Relaxed structures: amorphous SiO2/HfO2 with an oxide layer of 50% B and 50% Eu

Each slab has the added oxide between SiO2 below and HfO2 above. Learned potentials melted, quenched and relaxed it. DFT then relaxed only its middle, for up to 12 steps.

A slab (B4Eu4Hf24O108Si24), relaxed in r2SCAN:
164
Lattice="10.5 0 0 0 10.5 0 0 0 29" pbc="T T F"
O 4.816 9.271 5.381
O 5.303 1.534 5.507
O 2.946 6.941 5.604
O 7.318 10.379 5.592
O 1.127 8.597 5.695
O 5.71 4.229 5.808
Si 5.718 0.02 5.955
O 1.994 0.681 6.024
O 5.503 6.865 6.089
Si 4.252 7.87 6.097
O 0.053 6.23 6.171
O 7.854 5.862 6.307
Si 1.434 7.113 6.29
O 9.991 10.393 6.298
Si 5.011 2.874 6.389
O 3.381 3.003 6.355
O 0.699 2.908 6.465
Si 1.025 9.971 6.524
Si 8.499 0.38 6.604
O 8.59 2.023 6.582
Si 6.28 5.552 6.596
Si 2.096 2.129 6.78
Si 9.253 5.872 7.139
Si 9.8 2.844 7.312
O 5.594 0.103 7.578
O 3.852 8.416 7.564
O 9.397 4.352 7.678
O 5.571 2.79 7.934
O 1.685 7.072 7.909
O 8.112 10.235 8.047
O 1.512 9.627 8.054
O 6.005 5.307 8.197
O 2.183 1.842 8.385
O 9.069 6.907 8.403
Si 2.499 8.381 8.445
O 10.091 1.973 8.648
Si 6.66 10.375 8.76
Si 5.738 3.947 9.073
Si 1.014 2.038 9.477
O 5.968 9.072 9.561
O 6.821 0.996 9.86
O 4.41 4.329 9.95
Si 9.598 6.925 9.918
O 3.13 8.544 9.937
O 10.441 5.596 10.12
O 1.3 3.469 10.15
O 6.802 3.511 10.183
O 0.005 8.237 10.459
Si 4.784 8.504 10.518
O 1.135 0.897 10.598
O 4.881 6.876 10.699
O 2.456 5.84 10.778
Si 1.109 4.849 10.942
Si 6.878 2.103 11.031
Si 4.061 5.505 10.993
O 8.489 7.191 11.107
O 8.373 2.193 11.662
Si 9.486 8.274 11.865
O 4.578 9.247 11.92
O 5.77 1.776 12.126
Eu 2.006 8.055 12.082
Si 1.507 1.02 12.176
O 8.777 9.694 12.181
O 0.863 4.7 12.478
O 2.667 2.066 12.606
O 4.258 5.109 12.56
O 2.054 10.12 12.719
O 0.143 1.595 12.873
O 0.002 7.849 13
Si 9.07 1.985 13.08
Eu 4.31 0.599 13.227
B 8.387 9.976 13.484
O 2.701 6.914 13.832
O 8.393 0.762 13.921
O 9.146 3.291 14.003
Si 3.755 5.671 14.01
Eu 1.229 3.361 14.158
O 7.982 8.986 14.294
O 8.455 6.433 14.68
O 5.027 6.097 14.944
O 2.901 4.659 14.984
O 1.732 1.411 15.24
O 5.84 1.012 15.333
Hf 8.614 4.663 15.412
Si 8.446 7.881 15.386
O 6.815 3.906 15.701
O 3.992 10.038 15.742
O 0.138 4.555 15.763
Eu 1.408 6.553 15.897
O 9.947 8.175 16.007
B 5.103 0.205 16.118
B 4.563 6.354 16.214
O 3.643 7.353 16.377
B 1.731 1.379 16.529
O 7.335 7.977 16.565
Hf 6.789 2.336 16.715
O 8.835 2.546 17.188
O 1.621 0.224 17.348
O 4.825 5.526 17.308
O 1.779 2.538 17.371
O 8.874 5.248 17.391
O 5.504 0.034 17.471
O 4.876 2.608 17.464
Hf 3.38 9.065 17.52
O 1.632 8.171 17.609
O 1.742 5.086 17.656
O 8.565 10.294 17.701
Hf 10.382 9.157 17.796
Hf 10.493 3.982 17.856
Hf 3.397 3.997 17.963
Hf 6.885 8.992 18.212
O 4.897 8.16 18.452
O 6.914 2.18 18.827
O 9.492 7.842 18.79
Hf 8.715 1.272 19.072
Hf 1.677 1.26 19.22
Hf 5.066 1.327 19.175
O 10.465 2.37 19.203
Hf 8.603 6.134 19.187
Hf 5.333 6.282 19.228
O 3.41 10.347 19.316
O 3.337 2.446 19.43
O 7.021 7.48 19.432
O 0.035 10.354 19.529
O 3.749 5.034 19.601
O 6.863 5.017 19.594
O 10.197 4.951 19.591
O 6.853 10.377 19.687
O 1.675 0.993 21.25
O 5.17 0.989 21.252
O 8.675 0.988 21.256
O 1.677 6.243 21.258
O 5.172 6.239 21.261
O 8.672 6.238 21.261
O 8.672 8.963 21.447
O 1.669 3.716 21.453
O 5.171 3.715 21.452
O 8.675 3.712 21.451
O 1.671 8.967 21.456
O 5.173 8.962 21.451
Hf 3.421 4.829 21.745
Hf 6.924 4.829 21.743
Hf 10.422 4.827 21.745
Hf 3.423 10.077 21.738
Hf 6.922 10.078 21.737
Hf 10.421 10.079 21.737
Hf 1.672 2.24 22.837
Hf 5.17 2.241 22.835
Hf 8.673 2.242 22.838
Hf 1.672 7.493 22.842
Hf 5.173 7.49 22.842
Hf 8.673 7.495 22.84
O 3.424 0.946 23.21
O 6.915 0.95 23.208
O 10.43 0.946 23.21
O 3.422 6.196 23.22
O 6.924 6.198 23.216
O 10.428 6.199 23.214
O 3.418 3.387 23.266
O 6.924 3.389 23.263
O 10.42 3.387 23.27
O 3.423 8.636 23.264
O 6.923 8.64 23.264
O 10.418 8.64 23.265

A slab (B4Eu4Hf24O108Si24), relaxed in r2SCAN:
164
Lattice="10.5 0 0 0 10.5 0 0 0 29" pbc="T T F"
O 3.835 1.949 5.277
O 5.42 7.312 5.275
O 7.179 9.641 5.437
O 4.566 9.791 5.359
O 4.214 4.76 5.524
O 2.009 0.063 5.71
O 2.869 7.014 5.814
O 0.617 8.298 5.767
Si 5.799 8.831 5.842
O 9.753 10.49 5.769
Si 3.579 0.453 5.92
O 0.619 5.64 5.903
Si 4.319 6.324 6.019
O 7.817 1.751 6.126
Si 3.627 3.347 6.122
Si 8.202 0.136 6.249
O 2.006 3.444 6.3
Si 0.658 9.84 6.265
O 9.778 3.491 6.411
Si 1.352 7.005 6.363
Si 0.667 4.243 6.733
Si 8.435 2.931 7.111
O 5.976 8.555 7.435
O 3.978 0.544 7.498
O 4.425 3.103 7.518
O 7.401 4.099 7.634
O 4.625 6.351 7.622
O 8.092 10.269 7.843
O 0.725 9.852 7.874
O 1.272 7.04 7.996
O 0.771 4.534 8.331
Si 4.677 1.736 8.357
Si 5.634 7.336 8.448
O 8.822 2.155 8.477
O 6.238 1.427 8.681
Si 7.788 0.97 8.892
O 6.863 6.361 8.897
Si 7.055 4.77 9.124
Si 1.134 5.863 9.13
Si 1.009 9.634 9.456
O 5.701 4.079 9.628
O 4.893 7.966 9.736
O 4.103 2.033 9.861
O 2.301 8.671 9.895
O 2.437 5.431 9.967
O 10.162 8.921 10.028
O 10.473 6.304 10.134
O 1.262 0.557 10.195
O 7.947 0.675 10.441
O 8.023 4.784 10.44
Si 5.009 3.108 10.72
Si 3.602 8.131 10.694
Si 9.966 7.604 10.939
O 8.45 7.292 11.397
Si 2.999 5.287 11.486
O 6.127 2.353 11.604
O 4.078 4.089 11.603
Si 1.264 1.088 11.738
O 3.548 6.812 11.657
Si 7.172 1.118 11.827
Si 7.901 5.736 11.795
O 4.076 9.174 11.85
O 1.395 2.677 11.942
O 0.463 7.775 12.19
O 10.463 0.472 12.438
O 6.423 6.126 12.388
O 6.498 10.303 12.371
O 2.572 0.565 12.541
O 1.952 4.993 12.68
O 8.375 1.561 12.834
Eu 6.048 8.337 12.931
B 9.266 0.535 13.117
O 8.646 5.136 13.069
Si 3.249 9.768 13.162
Si 1.626 3.527 13.334
B 0.908 8.181 13.376
O 2.144 8.644 13.571
O 8.984 10.059 13.997
O 0.37 3.285 14.326
O 2.802 3.01 14.402
O 4.271 9.786 14.384
O 0.071 8.033 14.512
Eu 7.095 5.322 14.643
O 6.14 3.284 14.944
O 6.573 7.59 14.919
O 1.212 6.043 14.991
B 0.07 6.73 15.029
O 1.326 0.198 15.178
O 4.331 5.245 15.372
O 9.403 6.315 15.611
Hf 9.969 9.818 15.75
Hf 0.978 2.04 15.78
Hf 4.337 3.295 15.805
O 9.602 1.233 15.994
Hf 2.719 5.911 16.267
Eu 7.682 2.303 16.38
O 8.676 4.264 16.395
B 9.598 5.243 16.527
Eu 3.123 9.812 16.463
O 2.803 1.802 16.787
O 3.114 7.646 16.806
Hf 6.818 8.108 16.759
O 8.437 9.12 16.765
O 5.576 2.551 17.308
O 3.037 4.296 17.448
O 0.153 5.412 17.396
O 6.795 6.22 17.386
O 5.445 9.397 17.403
O 0.79 9.489 17.405
O 0.42 2.576 17.74
O 8.006 2.127 18.642
Hf 2.302 2.834 18.603
O 3.175 9.632 18.91
O 8.878 7.07 19.084
O 3.866 2.016 19.29
Hf 5.789 2.416 19.264
Hf 7.264 5.968 19.276
Hf 1.247 9.527 19.262
Hf 9.731 2.691 19.395
Hf 10.437 5.962 19.356
Hf 5.103 9.414 19.391
O 8.937 4.528 19.502
O 0.912 0.948 19.804
O 1.053 4.093 19.82
O 6.19 7.734 19.764
O 6.166 0.516 19.853
O 6.271 4.264 19.852
O 1.074 7.612 19.851
O 4.953 2.478 21.501
O 10.208 2.462 21.502
O 4.957 5.968 21.501
O 10.212 5.965 21.503
O 4.955 9.466 21.494
O 10.205 9.471 21.497
O 2.232 2.472 21.7
O 7.482 2.472 21.695
O 2.235 5.969 21.697
O 7.487 5.966 21.69
O 2.232 9.471 21.689
O 7.479 9.467 21.7
Hf 1.117 0.72 21.983
Hf 6.369 0.72 21.982
Hf 1.119 4.22 21.988
Hf 6.366 4.22 21.986
Hf 1.119 7.721 21.98
Hf 6.368 7.715 21.982
Hf 3.703 2.471 23.087
Hf 8.953 2.467 23.084
Hf 3.704 5.97 23.086
Hf 8.952 5.966 23.084
Hf 3.703 9.47 23.077
Hf 8.955 9.467 23.082
O 4.995 0.722 23.449
O 2.556 0.718 23.508
O 7.806 0.721 23.51
O 10.246 0.715 23.456
O 2.555 4.223 23.517
O 4.997 4.223 23.46
O 7.805 4.22 23.512
O 10.246 4.215 23.458
O 2.556 7.724 23.507
O 4.997 7.72 23.453
O 7.806 7.713 23.51
O 10.246 7.722 23.45

A slab (B4Eu4Hf24O108Si24), relaxed in r2SCAN:
164
Lattice="10.5 0 0 0 10.5 0 0 0 29" pbc="T T F"
O 3.696 0.195 5.399
O 1.957 2.213 5.436
O 0.95 10.071 5.485
O 6.264 9.827 5.599
O 7.103 7.134 5.772
O 8.821 9.131 5.782
Si 2.177 0.62 5.859
O 6.562 4.452 5.867
O 9.173 5.46 5.862
O 1.336 4.87 5.953
O 0.394 7.495 6.114
O 3.919 3.954 6.211
Si 7.304 8.705 6.227
Si 5.102 0.3 6.255
Si 2.313 3.588 6.303
Si 7.601 5.665 6.309
Si 10.387 9.056 6.27
O 5.554 1.892 6.375
Si 0.138 5.901 6.463
Si 5.445 3.518 6.669
O 2.238 0.575 7.467
O 4.855 10.169 7.739
O 6.982 8.707 7.84
O 10.259 9.547 7.812
O 2.057 3.175 7.85
O 7.612 5.646 7.931
O 0.058 5.784 8.078
O 5.776 3.847 8.259
Si 1.889 1.726 8.535
O 4.657 7.613 8.644
Si 5.565 8.991 8.605
O 0.335 1.472 8.931
O 2.046 7.027 8.965
Si 6.919 4.729 9.063
Si 10.296 10.442 9.141
Si 0.928 5.939 9.443
Si 3.385 7.611 9.613
O 2.859 1.478 9.794
O 7.805 3.717 9.945
O 8.9 0.118 9.987
O 5.887 9.586 10.044
O 1.748 4.68 10.134
O 6.247 5.732 10.155
O 3.139 9.11 10.183
O 0.67 9.601 10.211
O 10.453 6.567 10.562
O 3.822 6.726 10.848
Si 1.893 9.351 11.188
O 4.307 4.378 11.297
Si 5.079 5.797 11.256
Si 3.127 1.39 11.393
Si 8.16 3.59 11.534
Si 2.68 4.322 11.451
Si 5.675 10.102 11.549
Si 8.658 0.511 11.557
O 4.65 0.873 11.63
O 8.757 2.112 11.727
O 2.564 2.785 11.936
O 9.23 4.739 11.876
Si 9.489 6.34 11.87
O 8.339 7.399 12.045
O 2.157 0.206 12.089
O 7.184 10.473 12.07
O 1.787 8.109 12.195
O 5.115 8.842 12.392
O 6.923 3.816 12.578
O 2.229 5.384 12.583
O 9.691 10.343 12.632
O 5.544 6.457 12.652
Si 1.584 6.76 13.07
B 5.637 7.766 13.081
O 10.475 6.571 13.206
O 0.768 2.283 13.798
Eu 8.486 8.659 13.924
Hf 0.591 0.372 14.141
Si 6.976 3.527 14.2
O 6.322 7.993 14.224
O 6.699 1.957 14.473
O 1.976 7.044 14.589
O 8.506 3.696 14.758
O 0.113 8.958 14.965
O 6.095 4.577 15.101
Hf 10.318 3.197 15.214
O 8.546 6.783 15.204
O 9.652 1.113 15.331
O 4.222 7.015 15.317
O 3.808 2.316 15.359
O 2.061 0.565 15.582
O 0.781 4.854 15.592
B 2.94 7.141 15.599
Hf 6.162 6.548 15.74
Hf 10.394 6.795 15.8
O 7.618 9.791 15.902
Hf 7.747 1.206 15.972
B 2.865 1.669 16.009
O 2.281 7.438 16.776
Eu 4.736 3.64 17.032
O 6.496 2.119 17.239
O 2.567 2.159 17.329
O 10.243 2.822 17.295
O 7.052 7.49 17.301
Eu 1.367 9.486 17.265
O 5.273 5.912 17.408
O 10.154 5.735 17.473
O 9.883 8.23 17.474
O 2.979 4.804 17.736
Hf 1.139 4.286 17.93
Hf 8 9.146 17.859
O 8.603 0.661 18.07
O 3.262 10.065 18.285
O 6.404 10.025 18.722
O 0.845 0.359 18.908
O 6.389 4.346 18.862
Eu 3.024 6.75 18.91
Hf 10.035 1.748 19.02
Hf 6.475 6.511 19.019
Hf 2.816 1.192 19.109
Hf 6.49 1.38 19.08
B 7.676 4.203 19.242
Hf 10.073 6.835 19.155
O 4.66 2.185 19.385
O 8.387 5.34 19.404
O 1.081 5.477 19.465
O 1.181 8.048 19.53
O 1.225 2.826 19.551
O 8.168 2.882 19.559
O 4.933 7.585 19.639
O 8.22 7.95 19.574
O 2.993 1.449 21.245
O 6.497 1.449 21.245
O 9.996 1.448 21.246
O 3 6.699 21.245
O 6.502 6.699 21.241
O 9.998 6.698 21.244
O 3.001 3.976 21.445
O 6.503 3.977 21.442
O 10 3.977 21.443
O 3 9.228 21.439
O 6.499 9.227 21.436
O 10 9.226 21.439
Hf 1.249 2.865 21.73
Hf 4.753 2.866 21.729
Hf 8.25 2.864 21.731
Hf 1.25 8.115 21.726
Hf 4.749 8.115 21.724
Hf 8.25 8.115 21.724
Hf 2.999 0.202 22.829
Hf 6.498 0.199 22.828
Hf 9.998 0.201 22.829
Hf 3.001 5.45 22.831
Hf 6.503 5.454 22.829
Hf 10 5.45 22.831
O 1.247 1.496 23.203
O 4.747 1.497 23.201
O 8.248 1.497 23.206
O 1.251 6.746 23.2
O 4.753 6.747 23.198
O 8.25 6.75 23.202
O 8.247 9.556 23.248
O 1.25 4.304 23.259
O 4.754 4.307 23.256
O 8.251 4.308 23.256
O 1.249 9.555 23.251
O 4.75 9.555 23.252

A slab (B4Eu4Hf24O108Si24), relaxed in r2SCAN:
164
Lattice="10.5 0 0 0 10.5 0 0 0 29" pbc="T T F"
O 8.274 3.358 5.249
O 6.327 1.685 5.33
O 5.627 4.313 5.564
O 10.084 5.055 5.658
O 4.597 10.316 5.69
O 1.891 0.118 5.789
Si 6.782 3.162 5.821
O 0.167 2.249 5.963
Si 9.652 3.538 6.105
O 1.067 7.062 6.111
O 9.02 7.674 6.13
O 9.786 10.264 6.09
O 7.184 9.766 6.192
Si 5.993 0.391 6.258
O 3.271 8.268 6.33
O 3.303 5.57 6.405
Si 3.222 9.884 6.41
Si 0.534 0.724 6.493
Si 10.114 6.482 6.468
Si 8.67 9.215 6.621
Si 4.653 4.762 6.83
Si 2.508 6.942 6.822
O 6.888 3.154 7.449
O 4.352 3.371 7.666
O 9.363 3.619 7.688
O 5.704 0.952 7.782
O 5.41 5.811 7.796
O 3.261 10.345 7.963
O 0.81 0.624 8.122
O 9.987 6.098 8.06
O 8.748 9.251 8.242
Si 5.638 2.513 8.255
O 2.224 7.022 8.415
Si 9.175 4.836 8.727
O 6.569 7.898 8.74
Si 2.168 0.381 9.012
O 7.698 5.417 8.991
Si 6.348 6.304 8.996
Si 7.667 8.92 9.434
O 5.975 2.814 9.757
O 2.987 1.466 9.914
Si 1.719 6.706 9.938
O 1.735 5.11 10.134
O 1.95 9.693 10.1
O 6.826 10.137 10.138
O 9.69 4.386 10.17
O 5.811 6.09 10.509
O 0.207 7.046 10.59
O 8.495 8.321 10.692
O 1.123 2.784 10.774
O 2.883 7.396 10.824
Si 0.588 4.29 10.959
Si 2.642 2.417 11.194
O 3.91 3.442 11.241
Si 2.937 8.966 11.207
O 4.482 9.541 11.231
Si 5.453 2.943 11.26
Si 5.873 10.356 11.439
Si 9.341 7.2 11.489
O 5.538 1.417 11.795
O 8.177 6.064 11.813
Si 6.597 5.618 11.86
O 6.438 3.986 12.007
O 0.493 4.635 12.521
O 2.22 9.15 12.612
O 2.446 2.047 12.778
O 6.793 9.992 12.789
O 9.864 7.6 13.008
O 5.797 6.251 13.109
Eu 1.948 0.24 13.887
B 6.256 10.357 13.992
O 3.75 4.652 14.064
Eu 1.718 4.051 14.209
O 4.91 10.313 14.154
Si 4.711 5.916 14.296
Si 10.34 6.94 14.407
O 10.138 0.136 14.521
O 3.842 7.238 14.647
O 1.314 6.345 14.65
O 9.142 5.887 14.88
O 7.019 0.195 15.159
B 10.337 1.065 15.5
O 0.975 1.828 15.575
B 9.188 4.663 15.551
O 5.625 5.621 15.613
O 7.394 8.048 15.551
O 10.318 8.106 15.575
O 2.751 9.614 15.588
Hf 8.727 9.479 15.658
O 10.331 4.032 15.86
O 7.916 4.284 15.912
Hf 2.477 7.643 16.009
Hf 4.623 9.917 16.075
Hf 7.239 6.293 16.38
O 9.408 1.125 16.547
O 4.356 1.343 16.497
Eu 7.01 2.438 16.831
O 4.234 8.07 17.06
Hf 0.291 2.747 17.49
O 2.057 3.827 17.497
O 1.589 6.45 17.471
O 8.991 9.087 17.543
O 5.247 3.551 17.689
O 8.925 6.182 17.725
O 1.55 8.916 17.652
Hf 3.517 2.454 17.952
O 5.541 9.905 17.99
O 8.893 3.126 18.085
Hf 10.48 7.668 18.099
O 6.26 6.391 18.217
O 1.602 1.347 18.339
B 5.442 0.574 18.757
O 6.629 1.283 18.789
Hf 5.128 8.025 18.877
Hf 1.979 5.277 19.128
O 4.197 0.988 19.165
Hf 5.333 4.846 19.215
Hf 9.045 4.846 19.234
O 3.841 6.273 19.242
Hf 1.95 10.043 19.198
Eu 8.363 10.343 19.198
O 0.326 3.785 19.49
O 0.19 6.313 19.57
O 3.55 3.745 19.664
O 7.171 4.171 19.733
O 6.99 8.744 19.741
O 3.532 8.918 19.734
O 0.124 9.156 19.678
O 1.874 4.971 21.346
O 5.376 4.975 21.347
O 8.867 4.976 21.348
O 1.874 10.22 21.341
O 5.375 10.223 21.342
O 8.866 10.224 21.342
O 1.877 2.445 21.536
O 5.379 2.447 21.542
O 8.877 2.448 21.54
O 1.877 7.694 21.538
O 5.377 7.696 21.542
O 8.876 7.697 21.54
Hf 0.128 3.56 21.828
Hf 3.627 3.56 21.828
Hf 7.127 3.565 21.831
Hf 0.127 8.808 21.824
Hf 3.629 8.809 21.825
Hf 7.126 8.814 21.828
Hf 1.877 0.972 22.924
Hf 5.378 0.974 22.928
Hf 8.876 0.975 22.926
Hf 1.877 6.223 22.928
Hf 5.378 6.224 22.932
Hf 8.875 6.225 22.931
O 0.126 4.929 23.299
O 3.627 4.929 23.301
O 7.125 4.931 23.309
O 0.124 10.179 23.294
O 3.626 10.178 23.296
O 7.125 10.18 23.304
O 0.129 2.12 23.353
O 3.626 2.119 23.354
O 7.128 2.122 23.354
O 0.128 7.371 23.354
O 3.626 7.371 23.355
O 7.128 7.373 23.356

A slab (B4Eu4Hf24O108Si24), relaxed in r2SCAN:
164
Lattice="10.5 0 0 0 10.5 0 0 0 29" pbc="T T F"
O 10.432 10.447 5.007
O 2.629 0.649 5.108
O 0.204 5.222 5.105
O 7.85 9.579 5.13
O 2.8 4.302 5.224
O 0.784 2.546 5.285
O 5.471 4.987 5.336
O 8.093 5.905 5.296
O 6.049 7.687 5.489
O 9.876 7.841 5.458
O 5.212 10.276 5.504
Si 1.084 0.961 5.588
Si 1.238 4.073 5.686
Si 9.383 9.387 5.7
O 4.524 2.376 5.82
Si 6.55 6.152 5.803
Si 9.622 6.257 5.805
Si 4.257 4.004 5.92
Si 6.425 9.243 5.888
Si 4.026 0.804 5.976
O 1.032 0.646 7.176
O 1.184 4.244 7.298
O 9.28 9.691 7.305
O 6.723 6.075 7.397
O 9.85 6.064 7.424
O 3.598 0.367 7.51
O 4.113 4.438 7.477
O 6.734 9.429 7.49
Si 2.177 0.593 8.298
O 7.815 1.216 8.344
Si 0.467 5.274 8.318
Si 8.024 10.09 8.254
O 5.628 2.714 8.623
Si 4.668 3.991 8.921
Si 6.603 6.224 9.006
O 1.585 6.136 9.068
O 2.167 1.914 9.212
O 10.106 4.339 9.295
Si 6.926 2.107 9.389
O 1.828 9.921 9.355
O 5.577 5.124 9.565
O 5.981 7.603 9.554
O 8.009 5.874 9.742
O 8.245 9.37 9.668
O 7.868 3.234 10.109
O 3.546 3.809 10.07
Si 8.805 4.556 10.205
O 3.477 7.417 10.415
O 6.257 1.202 10.529
Si 2.001 6.785 10.497
Si 2.516 2.683 10.58
O 0.97 7.974 10.78
Si 1.203 9.554 10.807
Si 5.008 7.807 10.854
O 10.233 10.169 11.147
O 1.147 3.249 11.235
Si 8.825 9.298 11.198
O 5.235 9.391 11.245
Si 6.235 0.083 11.671
O 9.509 4.806 11.688
O 1.671 5.717 11.682
O 3.196 1.802 11.761
O 8.908 7.884 11.898
O 2.221 9.95 12.001
O 7.777 10.245 12.029
Si 0.633 4.527 12.081
O 5.338 6.928 12.129
Si 2.487 0.804 12.848
O 5.712 0.751 13.05
O 1.212 1.376 13.566
Eu 8.864 6.577 13.642
O 0.51 4.342 13.658
O 6.947 4.97 13.858
B 4.988 0.368 14.106
O 3.587 0.495 14.085
Eu 9.677 1.612 14.171
Eu 5.483 6.657 14.222
B 6.696 3.722 14.353
O 7.261 7.872 14.521
O 0.375 7.148 14.606
O 7.818 2.944 14.735
O 5.453 3.25 14.716
O 8.866 10.301 14.849
O 1.825 9.044 14.94
O 5.431 10.239 15.231
B 0.731 8.276 15.325
Eu 0.829 5.147 15.71
O 4.202 7.951 15.777
Hf 7.383 9.501 15.766
O 9.091 5.363 15.872
Hf 3.235 9.809 16.026
O 10.235 2.828 16.138
O 4.617 5.491 16.066
Hf 4.646 3.438 16.539
Hf 8.429 3.737 16.542
O 0.052 8.601 16.468
O 2.528 3.601 16.774
Si 3.878 6.742 16.832
O 1.77 0.64 16.864
O 2.371 6.147 17.029
O 7.586 0.562 17.171
O 6.533 3.915 17.249
O 4.449 1.598 17.342
O 7.429 8.145 17.251
Hf 1.095 2.326 17.626
O 2.56 8.828 17.586
Hf 0.625 9.747 17.998
O 0.488 4.471 18.282
O 4.408 6.993 18.335
O 10.158 1.18 18.415
O 8.659 4.138 18.626
O 4.497 3.995 18.684
B 9.744 5.054 18.715
Hf 2.566 4.823 18.75
Hf 8.188 0.637 18.932
O 9.547 6.369 18.877
O 9.366 9.37 18.918
Hf 8.088 7.812 18.985
Hf 4.436 1.55 19.32
Hf 6.49 4.221 19.316
O 4.206 10.18 19.276
O 2.273 2.676 19.379
O 6.593 2.165 19.483
Hf 3.355 8.347 19.458
O 2.085 6.454 19.641
O 1.581 9.569 19.707
O 7.052 9.654 19.705
O 6.96 6.2 19.773
O 4.932 8.151 20.995
O 5.237 4.624 21.159
O 10.443 0.975 21.317
O 0.018 4.506 21.262
O 2.409 8.029 21.326
O 5.221 1.063 21.383
O 2.487 4.567 21.386
O 10.455 7.936 21.355
O 2.427 0.911 21.472
Hf 1.587 2.774 21.613
Hf 1.38 6.229 21.632
Hf 6.413 9.723 21.619
O 7.682 4.267 21.675
Hf 1.298 9.725 21.696
Hf 6.623 6.094 21.803
O 7.657 8.119 21.846
O 7.732 0.635 22.271
Hf 3.897 8.002 22.74
Hf 6.534 2.572 22.761
Hf 9.261 4.453 22.859
Hf 4.016 4.702 22.895
Hf 9.319 7.794 22.897
Hf 3.948 0.815 22.993
Hf 9.493 1.115 22.992
O 0.257 2.778 23.139
O 3.173 2.779 23.064
O 0.066 6.205 23.201
O 2.753 6.319 23.23
O 5.245 6.531 23.177
O 5.192 9.538 23.189
O 8.126 6.145 23.32
O 2.642 9.662 23.302
O 10.165 9.69 23.345
O 8.344 2.725 23.701
O 5.705 4.058 23.681
O 5.474 1.506 24.001

A slab (B4Eu4Hf24O108Si24), relaxed in r2SCAN:
164
Lattice="10.5 0 0 0 10.5 0 0 0 29" pbc="T T F"
O 8.019 7.15 5.173
O 6.321 9.27 5.279
O 5.318 6.712 5.425
O 8.17 0.663 5.629
O 4.869 4.063 5.566
O 5.598 1.404 5.801
O 0.346 6.641 5.821
Si 6.573 7.713 5.751
O 3.066 2.214 5.979
Si 6.651 0.181 6.066
O 2.818 5.676 6.072
O 0.367 1.914 6.217
Si 4.449 5.534 6.166
Si 9.285 6.987 6.212
Si 4.62 2.615 6.298
O 8.524 3.012 6.398
Si 9.27 1.555 6.494
O 1.88 10.378 6.544
Si 1.857 1.486 6.776
Si 1.638 6.504 6.822
O 9.398 8.479 6.864
O 8.886 5.684 7.094
O 2.342 7.92 7.142
O 6.735 7.722 7.371
Si 8.494 4.187 7.51
O 6.513 10.289 7.664
O 9.37 0.597 7.817
O 4.791 5.529 7.761
Si 1.972 9.331 7.777
O 4.869 2.918 7.9
Si 9.541 9.507 8.12
O 7.057 4.287 8.211
O 1.124 5.967 8.289
O 2.27 1.735 8.364
O 9.59 3.572 8.539
Si 6.81 8.898 8.481
Si 5.484 4.293 8.556
O 0.569 9.319 8.614
O 3.149 9.835 8.769
O 8.329 9.05 9.08
Si 2.848 0.779 9.635
O 5.856 8.526 9.704
Si 0.711 6.01 9.82
O 9.586 5.812 9.947
Si 9.794 4.165 10.048
O 5.135 4.313 10.112
O 0.956 4.433 10.398
O 1.368 7.186 10.649
O 4.121 0.35 10.693
O 2.008 1.521 10.801
Si 6.11 8.048 11.231
O 9.044 3.483 11.258
O 6.051 6.446 11.371
Si 5.264 5.043 11.571
O 9.961 8.777 11.58
O 7.519 8.656 11.703
Si 0.945 8.188 11.889
O 2.229 9.211 11.914
Si 3.747 9.844 11.911
O 4.748 8.537 12.018
Eu 2.248 3.247 12.09
O 3.77 5.173 12.182
B 8.768 8.542 12.303
O 6.221 4.126 12.477
Si 9.418 3.616 12.89
O 0.378 2.964 13.039
O 0.981 7.29 13.243
O 3.97 0.018 13.344
O 9.464 5.162 13.367
O 8.195 2.833 13.621
O 8.861 8.198 13.585
O 5.688 1.948 13.739
Si 6.639 3.265 13.785
Eu 3.278 6.915 13.849
Si 4.41 1.195 14.336
O 3.117 2.245 14.312
Hf 9.834 6.702 14.547
O 2.765 5.142 14.961
B 1.912 1.965 15.066
O 6.379 4.089 15.13
O 1.547 0.681 15.161
O 5.077 6.983 15.192
O 8.037 6.612 15.485
O 2.38 8.366 15.513
O 1.307 3.014 15.68
O 6.833 9.905 15.708
O 4.713 0.587 15.803
Si 1.66 4.587 15.973
O 0.423 5.66 15.993
O 9.991 8.398 16.013
Hf 6.288 5.78 16.138
B 5.677 10.241 16.343
Hf 1.016 9.7 16.36
Hf 7.976 8.459 16.489
Eu 3.872 7.851 17.058
O 0.017 0.607 17.486
O 5.347 9.562 17.503
O 2.03 4.573 17.579
O 4.858 5.837 17.626
O 6.876 7.178 17.614
O 9.202 5.234 18.073
O 8.558 9.443 18.104
O 2.144 9.619 18.064
O 5.674 3.532 18.177
Hf 0.509 5.987 18.419
O 2.3 6.999 18.449
B 6.316 2.405 18.594
Hf 3.826 4.242 18.631
O 5.743 1.204 18.77
O 7.731 2.517 18.79
Hf 9.098 0.92 18.882
Eu 1.691 1.256 19.242
O 3.262 2.585 19.271
O 10.208 2.471 19.442
O 0.117 7.733 19.442
O 4.376 8.075 19.414
Hf 5.83 6.498 19.462
Hf 8.934 4.088 19.635
Hf 5.559 9.881 19.582
Hf 2.331 8.527 19.734
Hf 8.86 8.608 19.912
O 6.961 8.053 19.989
O 0.21 5.108 20.135
O 4.116 5.432 20.137
O 10.421 10.355 20.126
O 7.284 5.269 20.152
O 3.585 10.316 20.166
O 7.562 10.482 20.165
O 2.003 3.935 21.799
O 5.498 3.937 21.801
O 9.008 3.939 21.801
O 1.998 9.186 21.794
O 5.508 9.187 21.795
O 9.003 9.189 21.794
O 2.007 1.214 21.982
O 5.501 1.215 21.987
O 9.004 1.214 21.987
O 2.004 6.461 21.992
O 5.503 6.463 21.989
O 9.001 6.463 21.99
Hf 0.255 0.095 22.274
Hf 3.753 0.097 22.273
Hf 7.253 0.098 22.275
Hf 0.252 5.345 22.284
Hf 3.753 5.344 22.284
Hf 7.252 5.347 22.281
Hf 2.006 2.679 23.38
Hf 5.502 2.68 23.382
Hf 9.006 2.68 23.38
Hf 2.003 7.93 23.378
Hf 5.504 7.932 23.378
Hf 9.003 7.934 23.379
O 0.252 9.225 23.749
O 3.751 9.221 23.741
O 0.257 1.53 23.8
O 3.753 1.527 23.807
O 7.253 1.533 23.803
O 0.257 3.973 23.758
O 3.749 3.97 23.758
O 7.253 3.973 23.752
O 0.251 6.783 23.807
O 3.755 6.781 23.81
O 7.251 6.784 23.807
O 7.255 9.226 23.75
